Relaxed structures from a DFT study of interstitial N in a stack of amorphous Al2O3 between TiN(001) electrodes

They can include metastable forms and reference structures, such as a clean host or a free molecule. Learned potentials proposed many of the starting structures, and made any amorphous part.

A periodic cell (Al68N66O102Ti65), relaxed in r2SCAN:
301
Lattice="10.79 0 0 0 10.79 0 0.0712 -0.8978 25.9764" pbc="T T T"
N 6.69 0.227 0.042
N 8.31 2.72 0.032
Ti 10.286 3.116 0.013
Ti 1.218 5.698 0.017
Ti 9.524 7.321 0.049
N 0.851 7.709 0.021
N 9.135 9.353 0.039
Ti 8.705 0.621 0.068
Ti 2.086 1.446 0.078
Ti 5.521 6.506 0.057
N 7.493 6.913 0.077
Ti 2.916 8.164 0.089
Ti 7.135 8.982 0.129
Ti 0.367 9.702 0.12
Ti 4.65 10.633 0.089
Ti 4.174 1.911 2.049
Ti 1.683 3.568 2.035
N 3.759 3.981 2.035
Ti 3.344 6.052 2.007
Ti 6.672 0.258 2.146
N 8.744 0.656 2.135
Ti 0.021 1.083 2.131
N 2.098 1.49 2.091
N 6.249 2.321 2.083
Ti 8.319 2.737 2.136
N 10.396 3.149 2.075
Ti 5.835 4.393 2.097
N 7.907 4.804 2.102
Ti 9.979 5.21 2.074
N 1.269 5.636 2.066
N 5.425 6.469 2.104
N 9.571 7.289 2.14
Ti 0.865 7.697 2.13
N 2.929 8.127 2.117
Ti 5.007 8.55 2.091
N 7.083 8.96 2.129
N 0.444 9.78 2.142
Ti 2.519 10.199 2.079
N 4.595 10.626 2.11
Ti 7.493 6.873 2.151
Ti 9.161 9.358 2.174
N 6.678 0.247 4.25
Ti 8.742 0.66 4.228
N 0.027 1.076 4.222
Ti 2.12 1.492 4.181
N 4.189 1.913 4.184
Ti 6.26 2.323 4.23
N 8.332 2.734 4.223
Ti 10.403 3.168 4.199
N 1.691 3.571 4.179
Ti 3.764 3.984 4.179
N 5.84 4.397 4.195
Ti 7.911 4.808 4.232
N 9.989 5.225 4.197
Ti 1.285 5.649 4.202
N 3.351 6.055 4.19
Ti 5.41 6.466 4.202
N 7.498 6.885 4.245
N 0.857 7.713 4.249
Ti 2.939 8.132 4.205
N 5.012 8.545 4.196
Ti 0.449 9.773 4.217
N 2.522 10.204 4.197
Ti 4.591 10.631 4.203
Ti 9.575 7.287 4.262
Ti 7.089 8.96 4.262
N 9.158 9.374 4.28
N 4.602 -0.166 6.296
Ti 0.035 1.078 6.268
N 2.115 1.496 6.263
Ti 4.186 1.924 6.314
N 6.274 2.322 6.308
Ti 8.357 2.715 6.33
N 10.417 3.169 6.33
Ti 1.7 3.597 6.319
N 3.771 3.988 6.272
Ti 5.827 4.399 6.289
N 7.919 4.814 6.325
Ti 10.014 5.242 6.315
N 1.281 5.65 6.317
N 5.424 6.472 6.313
Ti 0.861 7.691 6.345
N 2.933 8.13 6.327
Ti 5.005 8.541 6.304
N 7.086 8.96 6.342
Ti 2.52 10.198 6.322
Ti 6.685 0.227 6.352
N 8.758 0.663 6.405
Ti 3.354 6.052 6.361
Ti 7.492 6.905 6.35
N 9.573 7.309 6.367
Ti 9.162 9.395 6.387
N 0.451 9.782 6.365
Ti 4.53 -0.225 8.329
N 0.143 1.249 8.333
Ti 2.207 1.477 8.267
Ti 6.321 2.381 8.332
Ti 3.848 3.985 8.308
Ti 10.322 3.321 8.393
N 5.857 4.391 8.416
Ti 7.906 4.776 8.353
N 9.982 5.28 8.429
Ti 1.27 5.691 8.364
Ti 5.432 6.465 8.356
Ti 9.568 7.236 8.386
Ti 2.994 8.204 8.4
N 5.005 8.544 8.417
Ti 7.001 8.95 8.371
Ti 0.463 9.761 8.441
N 6.696 0.249 8.543
N 4.223 1.916 8.495
N 8.364 2.741 8.501
N 1.697 3.612 8.473
N 2.497 10.224 8.466
Ti 8.894 0.696 8.555
N 3.392 6.048 8.583
N 7.477 6.878 8.592
N 9.126 9.316 8.622
N 0.852 7.712 8.679
N 10.708 0.575 9.51
O 2.231 1.634 10.425
Al 4.159 1.902 10.444
Al 1.665 3.454 10.397
O 3.562 3.896 10.423
O 4.657 -0.027 10.455
Al 6.569 0.286 10.452
O 6.106 2.222 10.487
O 10.631 3.583 10.501
Al 3.611 5.83 10.5
Al 7.341 6.837 10.537
O 2.91 8.168 10.541
O 7.107 8.899 10.532
O 7.863 4.967 10.616
O 5.442 6.407 10.616
Al 9.087 9.25 10.643
O 8.448 0.307 10.674
O 1.611 5.85 10.722
Al 1.143 7.769 10.739
O 0.218 9.35 10.807
O 9.196 7.357 10.864
Al 1.061 0.242 11.051
Al 6.838 3.629 11.33
Al 9.372 4.341 11.443
Al 3.755 9.469 11.394
O 8.366 2.891 11.954
O 10.704 1.109 12.139
O 6.572 0.056 12.246
Al 8.904 1.19 12.161
O 1.684 3.466 12.212
O 2.4 10.361 12.177
O 4.352 1.917 12.253
O 3.591 5.97 12.313
O 7.151 7.107 12.442
Al 6.785 9.021 12.357
Al 5.349 6.447 12.534
O 4.993 8.663 12.452
O 5.971 4.574 12.58
Al 1.844 5.813 12.553
O 8.662 9.141 12.58
O 1.009 7.447 12.654
Al 9.019 7.226 12.799
O 9.713 5.445 12.857
Al 3.11 2.801 13.002
Al 0.601 2.314 13.146
Al 5.509 0.972 13.262
O 8.82 0.636 13.878
O 2.052 1.663 13.878
O 1.462 4.987 14.043
Al 2.611 -0.143 14.059
O 4.435 -0.061 14.14
O 6.385 2.171 14.112
Al 5.704 3.716 14.082
O 10.109 2.955 14.179
Al 1.276 8.268 14.239
O 3.911 3.684 14.285
O 5.132 7.008 14.297
O 2.928 8.793 14.325
Al 4.721 8.832 14.384
Al 8.557 9.679 14.376
Al 10.568 4.681 14.492
O 6.731 9.415 14.537
O 9.23 7.944 14.606
O 0.737 9.964 14.659
Al 9.076 1.69 15.279
O 6.246 4.762 15.403
Al 2.597 4.067 15.475
O 0.838 7.152 15.535
O 9.379 5.446 15.561
Al 4.899 5.956 15.628
O 3.179 5.657 15.944
O 2.629 0.465 15.976
O 0.901 3.969 16.072
Al 9.918 7.127 16.126
O 8.358 -0.143 16.162
Al 0.927 0.065 16.152
Al 7.909 4.716 16.201
O 8.093 2.881 16.299
O 4.86 9.079 16.3
Al 6.404 10.073 16.259
O 10.543 1.42 16.372
O 5.777 1.004 16.639
Al 3.983 1.303 16.738
O 3.446 3.036 16.858
Al 1.789 6.236 16.927
O 5.146 6.535 17.246
Al 0.331 2.867 17.279
O 9.842 8.591 17.253
Al 6.79 2.245 17.421
Al 4.17 8.014 17.542
O 7.731 5.72 17.576
O 2.417 7.808 17.633
O 1.032 -0.607 17.806
O 0.162 6.534 17.756
Al 8.752 9.871 17.779
O 7.026 9.413 17.861
O 5.992 3.651 18.133
Al 0.715 8.388 18.11
Al 6.169 5.453 18.217
O 1.926 4.961 18.286
O 3.812 0.725 18.386
O 1.51 2.198 18.412
O 10.051 3.765 18.384
Al 2.837 3.479 18.582
Al 2.066 0.538 18.664
O 7.884 1.478 18.705
Al 0.206 5.268 19.08
O 4.734 8.091 19.214
Al 8.902 2.826 19.351
Al 6.285 8.878 19.376
O 9.257 9.95 19.523
O 5.456 5.503 19.828
O 0.466 8.314 19.874
O 9.633 6.165 20.027
O 5.718 1.9 20.075
O 3.731 3.315 20.098
O 7.748 3.869 20.144
O 5.742 -0.484 20.19
Al 4.307 0.731 20.198
Al 6.975 0.773 20.203
Al 5.696 3.675 20.151
O 7.529 7.981 20.186
Al 9.422 8.007 20.241
O 2.462 0.232 20.274
O 10.007 1.938 20.418
Al 4.495 6.833 20.527
O 0.913 4.475 20.599
O 2.765 6.719 20.704
Al 9.652 0.238 20.931
Al 8.65 5.106 21.048
Al 1.704 8.044 21.14
Al 0.203 3.058 21.468
O 7.98 0.362 21.578
Al 1.671 5.436 21.912
O 5.356 7.554 21.885
O 0.169 0.038 22.028
Al 2.021 0.379 21.972
O 3.982 1.105 21.978
O 1.725 2.321 22.044
Al 3.775 3.093 22.024
O 5.567 3.691 21.982
Al 7.274 7.681 21.978
O 9.16 8.194 22.002
O 9.672 4.089 22.066
O 7.49 5.901 22.067
O 2.381 9.318 22.095
O 0.82 6.95 22.229
O 3.231 4.829 22.447
Al 6.609 4.661 23.063
Al 10.348 7.673 23.224
Al 7.414 -0.205 23.282
O 6.84 8.822 23.339
O 0.965 4.423 23.584
Al 5.071 8.161 23.603
Al 4.431 0.884 23.777
O 6.219 0.972 23.822
O 3.57 2.647 23.841
Al 9.806 4.497 23.841
Al 10.737 0.131 23.887
O 1.991 0.353 23.857
O 10.69 2.019 23.94
Al 1.629 2.663 23.91
Al 3.734 5.629 23.918
O 5.489 5.696 23.942
O 3.314 7.397 23.86
Al 2.466 9.202 23.898
O 4.301 9.782 23.898
O 8.977 -0.222 24.022
O 7.984 4.045 23.985
O 9.661 6.295 24.01
O 0.514 8.982 24.004
N 3.398 5.171 25.714
N 4.247 0.979 25.826
N 10.03 4.297 25.829
N 5.15 7.712 25.803
N 0.084 0.15 25.939
N 1.743 2.658 25.859
Ti 3.912 3.063 25.948
N 5.902 3.496 25.926
N 2.554 9.278 25.893
Ti 6.383 1.41 25.954
Ti 7.904 3.88 25.958

A periodic cell (Al68N66O102Ti65), relaxed in r2SCAN:
301
Lattice="10.79 0 0 0 10.79 0 0.0712 -0.8978 25.9764" pbc="T T T"
Ti 6.305 2.296 -0.001
N 8.289 2.706 0.042
Ti 10.272 3.089 0.042
Ti 3.819 3.949 0.002
N 0.832 7.69 0.028
N 9.121 9.342 0.043
N 6.673 0.218 0.051
Ti 8.698 0.608 0.071
Ti 2.064 1.423 0.103
Ti 5.493 6.494 0.06
N 7.471 6.899 0.073
Ti 9.506 7.313 0.057
Ti 2.888 8.146 0.098
Ti 7.118 8.974 0.134
Ti 0.348 9.695 0.121
Ti 4.634 10.623 0.099
Ti 3.315 6.037 2.025
Ti 10.79 1.064 2.116
N 2.076 1.475 2.116
Ti 4.147 1.891 2.077
N 6.226 2.308 2.086
Ti 8.303 2.723 2.148
N 10.374 3.133 2.1
Ti 1.658 3.554 2.071
N 3.738 3.966 2.055
Ti 5.814 4.381 2.129
N 7.883 4.791 2.108
Ti 9.953 5.199 2.095
N 1.244 5.618 2.076
N 5.4 6.455 2.109
Ti 7.468 6.861 2.15
N 9.546 7.277 2.141
Ti 0.843 7.677 2.133
N 2.908 8.111 2.121
Ti 4.986 8.535 2.083
N 7.059 8.947 2.131
Ti 2.496 10.183 2.096
N 4.572 10.611 2.12
Ti 6.651 0.244 2.158
N 8.723 0.643 2.152
Ti 9.139 9.344 2.175
N 0.423 9.764 2.151
N 10.792 1.063 4.228
Ti 2.079 1.484 4.206
N 4.157 1.899 4.221
Ti 6.232 2.299 4.22
N 8.306 2.722 4.233
Ti 10.38 3.141 4.212
N 1.668 3.552 4.212
Ti 3.732 3.968 4.176
N 5.812 4.381 4.231
Ti 7.894 4.794 4.241
N 9.966 5.209 4.207
Ti 1.26 5.622 4.231
N 3.322 6.035 4.207
Ti 5.381 6.461 4.211
N 7.476 6.871 4.245
N 0.832 7.695 4.248
Ti 2.913 8.106 4.206
N 4.985 8.533 4.193
Ti 0.423 9.773 4.239
N 2.492 10.191 4.207
Ti 4.56 10.612 4.214
N 6.648 0.239 4.252
Ti 8.728 0.658 4.267
Ti 9.554 7.275 4.256
Ti 7.059 8.952 4.253
N 9.136 9.363 4.272
N 4.561 -0.176 6.297
Ti 6.647 0.216 6.333
Ti 10.798 1.066 6.343
N 2.083 1.48 6.308
Ti 8.304 2.721 6.336
N 10.389 3.147 6.347
Ti 1.678 3.555 6.344
Ti 5.779 4.366 6.279
N 7.898 4.807 6.329
Ti 9.994 5.231 6.311
N 1.262 5.63 6.336
N 5.394 6.461 6.315
N 2.904 8.114 6.321
Ti 4.97 8.528 6.307
N 7.057 8.956 6.326
N 0.42 9.78 6.337
Ti 2.479 10.199 6.316
N 8.721 0.655 6.373
Ti 4.155 1.923 6.358
N 6.235 2.304 6.355
N 3.734 3.97 6.371
Ti 3.331 6.016 6.379
Ti 7.475 6.897 6.359
N 9.556 7.291 6.358
Ti 0.836 7.706 6.36
Ti 9.144 9.368 6.369
Ti 4.497 -0.276 8.315
Ti 2.01 1.422 8.339
N 5.91 4.554 8.347
Ti 8.028 4.812 8.339
Ti 5.371 6.607 8.334
Ti 7.007 8.944 8.341
Ti 8.804 0.722 8.415
Ti 6.29 2.342 8.446
Ti 10.311 3.166 8.431
N 9.991 5.251 8.418
Ti 1.198 5.645 8.363
Ti 9.569 7.262 8.376
Ti 2.933 8.177 8.387
N 4.972 8.563 8.432
Ti 0.459 9.792 8.371
N 6.645 0.22 8.521
N 10.796 1.067 8.507
N 8.301 2.749 8.513
N 1.672 3.564 8.507
Ti 3.842 3.936 8.526
N 2.467 10.196 8.454
N 4.123 1.838 8.562
N 3.36 6.044 8.583
N 7.484 6.901 8.609
N 0.821 7.703 8.625
N 9.143 9.355 8.584
N 5.638 3.897 9.525
Al 6.629 0.139 10.448
O 4.632 -0.212 10.479
O 2.199 1.559 10.492
Al 4.181 1.599 10.461
Al 1.579 3.45 10.454
O 10.561 3.555 10.489
O 3.294 4.06 10.546
Al 3.435 5.99 10.518
Al 7.204 6.787 10.507
O 2.811 8.071 10.544
O 7.185 8.915 10.517
O 8.546 0.323 10.601
O 6.125 1.895 10.58
O 7.891 5.041 10.585
O 5.376 6.491 10.615
Al 9.151 9.33 10.588
O 0.298 9.602 10.599
Al 0.868 7.762 10.664
O 1.444 5.935 10.768
O 9.657 7.507 10.831
Al 6.69 3.635 11.114
Al 1.207 0.216 11.218
Al 9.31 4.321 11.445
Al 3.754 9.298 11.412
O 8.267 2.902 11.882
O 10.693 1.107 12.049
Al 8.862 1.223 12.114
O 4.306 1.855 12.235
O 2.464 10.255 12.243
O 6.644 -0.028 12.259
O 1.55 3.42 12.267
O 3.505 6.106 12.339
O 7.289 7.104 12.348
Al 6.87 8.955 12.371
O 5.924 4.587 12.51
Al 5.306 6.442 12.516
O 5.052 8.575 12.454
O 8.763 9.151 12.539
Al 1.755 5.947 12.567
Al 9.253 7.276 12.728
O 0.84 7.556 12.707
O 9.755 5.436 12.821
Al 3.07 2.818 12.915
Al 5.54 0.944 13.2
Al 0.564 2.239 13.177
O 8.855 0.644 13.843
O 2.064 1.601 13.824
Al 5.7 3.709 14.005
O 1.452 5.072 14.037
Al 2.693 -0.154 14.098
O 4.511 -0.112 14.12
O 6.366 2.156 14.079
O 10.08 2.938 14.169
O 3.887 3.683 14.213
O 5.197 6.981 14.294
Al 1.279 8.319 14.276
Al 8.621 9.682 14.334
Al 10.567 4.669 14.439
O 2.961 8.766 14.356
Al 4.766 8.797 14.385
O 6.812 9.374 14.535
O 9.319 7.978 14.587
O 0.775 10.007 14.666
Al 9.067 1.663 15.285
Al 2.608 4.098 15.42
O 6.255 4.722 15.366
O 9.408 5.457 15.533
Al 4.933 5.93 15.62
O 0.881 7.206 15.573
O 3.204 5.671 15.923
O 2.689 0.48 15.965
O 0.925 3.934 16.014
Al 0.974 0.105 16.15
Al 7.927 4.715 16.15
Al 9.945 7.144 16.11
O 8.389 -0.085 16.152
Al 6.447 10.084 16.23
O 8.106 2.883 16.288
O 4.914 9.068 16.285
O 10.564 1.424 16.364
O 5.805 1.01 16.637
Al 4.022 1.337 16.742
O 3.48 3.063 16.833
Al 1.824 6.266 16.914
O 5.17 6.518 17.238
O 9.864 8.621 17.24
Al 0.347 2.877 17.25
Al 6.811 2.259 17.414
O 7.754 5.707 17.537
Al 4.212 8.012 17.523
O 2.457 7.82 17.646
O 0.174 6.556 17.741
O 1.076 -0.586 17.794
O 7.072 9.439 17.838
Al 8.79 9.913 17.767
Al 0.739 8.41 18.08
O 6.013 3.652 18.152
O 1.928 4.971 18.242
Al 6.205 5.449 18.209
O 3.831 0.766 18.395
O 1.529 2.217 18.389
O 10.056 3.772 18.351
Al 2.857 3.498 18.545
Al 2.087 0.565 18.667
O 7.891 1.504 18.716
Al 0.177 5.277 19.02
O 4.795 8.121 19.186
Al 8.914 2.85 19.348
Al 6.336 8.922 19.354
O 9.279 9.983 19.519
O 5.49 5.526 19.821
O 0.481 8.341 19.846
O 9.641 6.169 20.016
O 5.717 1.925 20.109
O 3.725 3.36 20.087
O 5.764 -0.458 20.179
Al 4.32 0.746 20.209
Al 6.986 0.811 20.218
Al 5.685 3.697 20.164
O 7.784 3.885 20.179
O 7.549 8.007 20.192
Al 9.439 8.018 20.233
O 2.466 0.254 20.279
O 10.034 1.972 20.412
O 0.944 4.499 20.525
Al 4.572 6.886 20.497
O 2.819 6.803 20.618
Al 9.666 0.271 20.932
Al 8.688 5.119 21.09
Al 1.718 8.129 21.108
Al 0.246 3.099 21.436
O 7.994 0.385 21.584
Al 1.844 5.578 21.599
O 5.37 7.566 21.893
O 0.183 0.049 22.025
Al 2.033 0.406 21.987
O 3.971 1.119 21.989
Al 3.751 3.098 22.043
O 5.543 3.719 21.989
Al 7.297 7.693 21.989
O 9.197 8.169 21.998
O 1.731 2.363 22.066
O 9.763 4.133 22.093
O 7.499 5.911 22.084
O 2.409 9.349 22.096
O 0.88 6.947 22.157
O 3.173 4.837 22.426
Al 6.602 4.671 23.077
Al 10.402 7.627 23.201
Al 7.409 -0.199 23.291
O 6.849 8.825 23.346
Al 5.072 8.141 23.633
Al 4.418 0.884 23.802
O 6.207 0.971 23.831
Al 10.729 0.122 23.89
O 1.997 0.363 23.867
O 3.562 2.66 23.862
O 0.968 4.374 23.86
Al 9.846 4.474 23.889
Al 3.674 5.614 23.923
O 5.441 5.681 23.938
O 3.296 7.392 23.853
Al 2.471 9.196 23.907
O 4.3 9.775 23.91
O 8.973 -0.232 24.021
O 10.679 1.992 23.967
Al 1.613 2.649 23.964
O 7.99 4.039 23.979
O 9.695 6.278 24.011
O 0.529 8.96 23.987
N 3.377 5.158 25.728
N 4.232 0.969 25.845
N 5.136 7.706 25.787
N 0.07 0.125 25.942
N 1.734 2.615 25.913
N 5.881 3.483 25.941
N 9.987 4.283 25.887
N 2.54 9.264 25.9
Ti 7.884 3.872 25.963
Ti 1.26 4.78 25.963

A periodic cell (Al68N66O102Ti65), relaxed in r2SCAN:
301
Lattice="10.79 0 0 0 10.79 0 0.0712 -0.8978 25.9764" pbc="T T T"
N 6.685 0.223 0.04
N 8.305 2.715 0.019
Ti 10.287 3.106 0.015
Ti 1.223 5.702 0.023
Ti 9.509 7.318 0.047
N 0.848 7.702 0.017
N 9.132 9.346 0.032
Ti 8.707 0.62 0.061
Ti 2.076 1.431 0.079
Ti 5.517 6.492 0.054
N 7.491 6.907 0.068
Ti 2.908 8.156 0.086
Ti 7.127 8.981 0.118
Ti 0.361 9.701 0.111
Ti 4.645 10.628 0.086
Ti 4.158 1.911 2.048
Ti 1.673 3.562 2.046
N 3.75 3.979 2.036
N 1.26 5.632 2.048
Ti 3.346 6.047 1.997
Ti 6.659 0.251 2.139
N 8.735 0.654 2.138
Ti 0.013 1.086 2.093
N 2.086 1.489 2.093
N 6.238 2.318 2.068
Ti 8.315 2.726 2.124
N 10.386 3.146 2.077
Ti 5.825 4.393 2.089
N 7.895 4.801 2.096
Ti 9.964 5.199 2.09
N 5.416 6.467 2.101
Ti 7.479 6.876 2.147
N 9.558 7.287 2.117
Ti 0.854 7.697 2.137
N 2.921 8.124 2.107
Ti 5 8.547 2.077
N 7.07 8.959 2.122
N 0.433 9.782 2.137
Ti 2.507 10.2 2.076
N 4.582 10.624 2.103
Ti 9.143 9.367 2.165
N 6.658 0.252 4.232
Ti 8.742 0.667 4.243
N 0.011 1.083 4.209
Ti 2.084 1.5 4.173
N 4.166 1.915 4.183
Ti 6.241 2.326 4.213
N 8.315 2.738 4.211
Ti 10.387 3.156 4.192
N 1.671 3.575 4.186
Ti 3.743 3.995 4.181
N 5.821 4.399 4.186
Ti 7.896 4.809 4.222
N 9.973 5.225 4.194
Ti 1.269 5.638 4.162
N 3.33 6.057 4.187
Ti 5.398 6.473 4.195
N 7.486 6.888 4.238
Ti 9.55 7.291 4.217
N 0.839 7.711 4.236
Ti 2.929 8.122 4.188
N 4.994 8.549 4.184
Ti 0.431 9.798 4.222
N 2.504 10.21 4.188
Ti 4.567 10.629 4.191
Ti 7.067 8.966 4.251
N 9.141 9.377 4.268
N 4.574 -0.152 6.285
Ti 6.658 0.252 6.325
Ti 10.803 1.095 6.334
N 2.086 1.512 6.283
Ti 4.159 1.936 6.305
N 6.24 2.33 6.288
Ti 8.314 2.741 6.312
N 10.39 3.173 6.334
Ti 1.679 3.584 6.304
N 3.74 3.991 6.264
Ti 5.795 4.395 6.28
N 7.897 4.82 6.309
Ti 9.999 5.251 6.294
N 5.398 6.478 6.303
Ti 7.461 6.901 6.325
Ti 0.834 7.704 6.29
N 2.916 8.139 6.312
Ti 4.987 8.556 6.298
N 7.065 8.97 6.328
N 0.426 9.802 6.312
Ti 2.494 10.228 6.303
N 8.73 0.673 6.355
N 1.263 5.651 6.359
Ti 3.332 6.046 6.375
N 9.546 7.306 6.386
Ti 9.142 9.379 6.369
Ti 4.506 -0.192 8.311
Ti 2.028 1.466 8.325
Ti 6.298 2.393 8.308
Ti 3.809 3.963 8.294
Ti 7.889 4.778 8.326
Ti 5.398 6.483 8.344
Ti 6.959 8.971 8.35
Ti 0.466 9.921 8.315
Ti 8.803 0.747 8.403
Ti 10.322 3.187 8.419
N 5.825 4.397 8.399
N 9.927 5.218 8.375
N 0.907 7.849 8.37
Ti 3.033 8.234 8.364
N 5.003 8.565 8.427
N 2.492 10.249 8.431
N 6.649 0.271 8.509
N 10.796 1.127 8.518
N 4.161 1.914 8.474
N 8.311 2.757 8.476
N 1.67 3.618 8.509
Ti 1.197 5.681 8.482
Ti 9.557 7.229 8.469
N 3.363 6.056 8.611
N 7.471 6.902 8.596
N 9.154 9.367 8.603
N 0.452 7.222 9.55
Al 6.587 0.284 10.423
Al 4.171 1.941 10.441
O 3.684 3.797 10.431
O 4.658 0.014 10.458
O 2.195 1.641 10.453
O 6.094 2.228 10.461
Al 1.658 3.57 10.492
O 10.602 3.587 10.541
Al 3.655 5.673 10.516
Al 7.296 6.808 10.523
O 2.857 8.3 10.524
O 7.049 9.106 10.522
O 8.53 0.398 10.602
O 7.8 4.967 10.587
O 5.434 6.401 10.618
Al 9.016 9.355 10.565
O 0.223 9.705 10.673
O 1.782 5.428 10.765
O 9.033 7.472 10.873
Al 1.15 8.19 10.955
Al 1.17 0.363 11.21
Al 6.778 3.636 11.323
Al 9.297 4.336 11.388
Al 3.793 9.52 11.384
O 8.307 2.909 11.961
O 10.683 1.203 12.106
Al 8.854 1.207 12.165
O 2.415 10.338 12.238
O 6.653 0.161 12.25
O 4.36 1.898 12.281
O 1.724 3.37 12.312
O 3.606 6.037 12.323
O 7.082 7.183 12.424
Al 6.782 9.104 12.358
Al 1.858 5.871 12.504
Al 5.341 6.483 12.544
O 4.994 8.748 12.468
O 5.941 4.589 12.598
O 1.03 7.561 12.623
O 8.653 9.21 12.589
O 9.499 5.508 12.773
Al 8.915 7.303 12.768
Al 3.104 2.694 13.107
Al 0.587 2.335 13.225
Al 5.538 0.992 13.293
O 8.86 0.665 13.907
O 2.003 1.562 13.928
O 1.198 5.195 13.911
Al 2.631 -0.17 14.138
O 6.423 2.186 14.146
Al 5.72 3.718 14.102
O 4.452 -0.027 14.189
O 10.059 3.024 14.18
Al 10.366 4.804 14.238
O 5.152 7.043 14.307
Al 1.305 8.267 14.284
O 3.931 3.563 14.379
O 2.959 8.788 14.369
Al 4.758 8.862 14.407
Al 8.57 9.7 14.406
O 6.727 9.438 14.52
O 9.226 7.941 14.591
O 0.754 9.949 14.679
Al 9.099 1.776 15.259
O 6.262 4.781 15.407
O 9.383 5.436 15.552
Al 4.94 5.994 15.638
O 0.86 7.201 15.59
Al 2.848 3.88 15.758
O 3.231 5.583 15.92
O 2.638 0.446 16.036
O 1.145 3.785 16.034
Al 9.925 7.107 16.125
O 8.37 -0.257 16.174
Al 0.918 0.055 16.171
Al 7.917 4.716 16.229
O 8.099 2.887 16.317
O 4.892 9.081 16.323
Al 6.461 10.04 16.292
O 10.534 1.408 16.359
O 5.839 0.963 16.679
Al 4.055 1.159 16.816
Al 1.823 6.179 16.895
O 3.634 2.915 17.051
Al 0.409 2.832 17.255
O 5.166 6.539 17.264
O 9.833 8.51 17.298
Al 6.816 2.234 17.456
O 7.756 5.753 17.578
O 2.452 7.751 17.636
Al 4.193 8.018 17.575
O 0.205 6.461 17.747
Al 8.765 9.808 17.809
O 1.02 10.127 17.804
O 7.032 9.389 17.912
O 6.064 3.667 18.148
Al 0.736 8.315 18.099
Al 6.202 5.466 18.242
O 10.106 3.727 18.35
O 1.974 4.895 18.271
O 3.848 0.504 18.417
O 1.553 2.121 18.417
Al 2.084 0.449 18.674
O 7.924 1.454 18.711
Al 2.84 3.417 18.681
Al 0.239 5.225 19.081
O 4.748 8.077 19.247
Al 8.954 2.8 19.338
Al 6.301 8.853 19.426
O 9.278 9.915 19.543
O 5.477 5.481 19.846
O 0.49 8.269 19.866
O 5.717 1.862 20.01
O 9.663 6.126 20.024
O 7.793 3.834 20.14
Al 4.326 0.658 20.23
Al 6.996 0.76 20.205
O 3.76 3.288 20.151
Al 5.727 3.646 20.152
O 7.551 7.935 20.198
Al 9.446 7.97 20.244
O 5.782 -0.518 20.267
O 2.463 0.231 20.299
O 10.042 1.916 20.418
Al 4.508 6.804 20.55
O 0.944 4.429 20.595
O 2.779 6.688 20.705
Al 9.667 0.22 20.936
Al 8.674 5.079 21.052
Al 1.72 8.011 21.144
Al 0.219 3.024 21.493
O 8 0.368 21.583
Al 1.679 5.396 21.93
O 5.374 7.532 21.9
O 0.178 0.021 22.036
Al 2.022 0.364 21.989
O 4.01 1.081 21.99
Al 3.806 3.067 22.043
O 5.607 3.647 21.982
Al 7.295 7.653 21.994
O 9.18 8.165 22.005
O 1.746 2.299 22.057
O 9.697 4.072 22.072
O 7.508 5.872 22.067
O 2.387 9.296 22.093
O 0.833 6.918 22.231
O 3.255 4.808 22.448
Al 6.625 4.637 23.066
Al 10.366 7.649 23.228
Al 7.419 -0.217 23.28
O 6.857 8.805 23.346
O 0.984 4.411 23.576
Al 5.082 8.144 23.62
Al 4.438 0.865 23.789
O 6.225 0.958 23.825
O 3.584 2.63 23.848
Al 9.818 4.476 23.849
Al 10.736 0.123 23.887
O 1.998 0.338 23.861
O 10.696 2.018 23.925
Al 1.642 2.648 23.916
Al 3.744 5.618 23.917
O 5.498 5.672 23.937
O 3.316 7.382 23.855
Al 2.472 9.183 23.897
O 4.306 9.766 23.9
O 8.981 -0.232 24.014
O 7.999 4.025 23.985
O 9.67 6.276 24.012
O 0.522 8.966 23.999
N 3.395 5.164 25.71
N 4.247 0.969 25.828
N 10.034 4.292 25.833
N 5.149 7.709 25.782
N 0.079 0.142 25.923
Ti 6.389 1.409 25.948
N 1.744 2.652 25.858
Ti 3.913 3.055 25.948
N 5.9 3.486 25.918
N 2.55 9.27 25.891
Ti 7.902 3.871 25.957
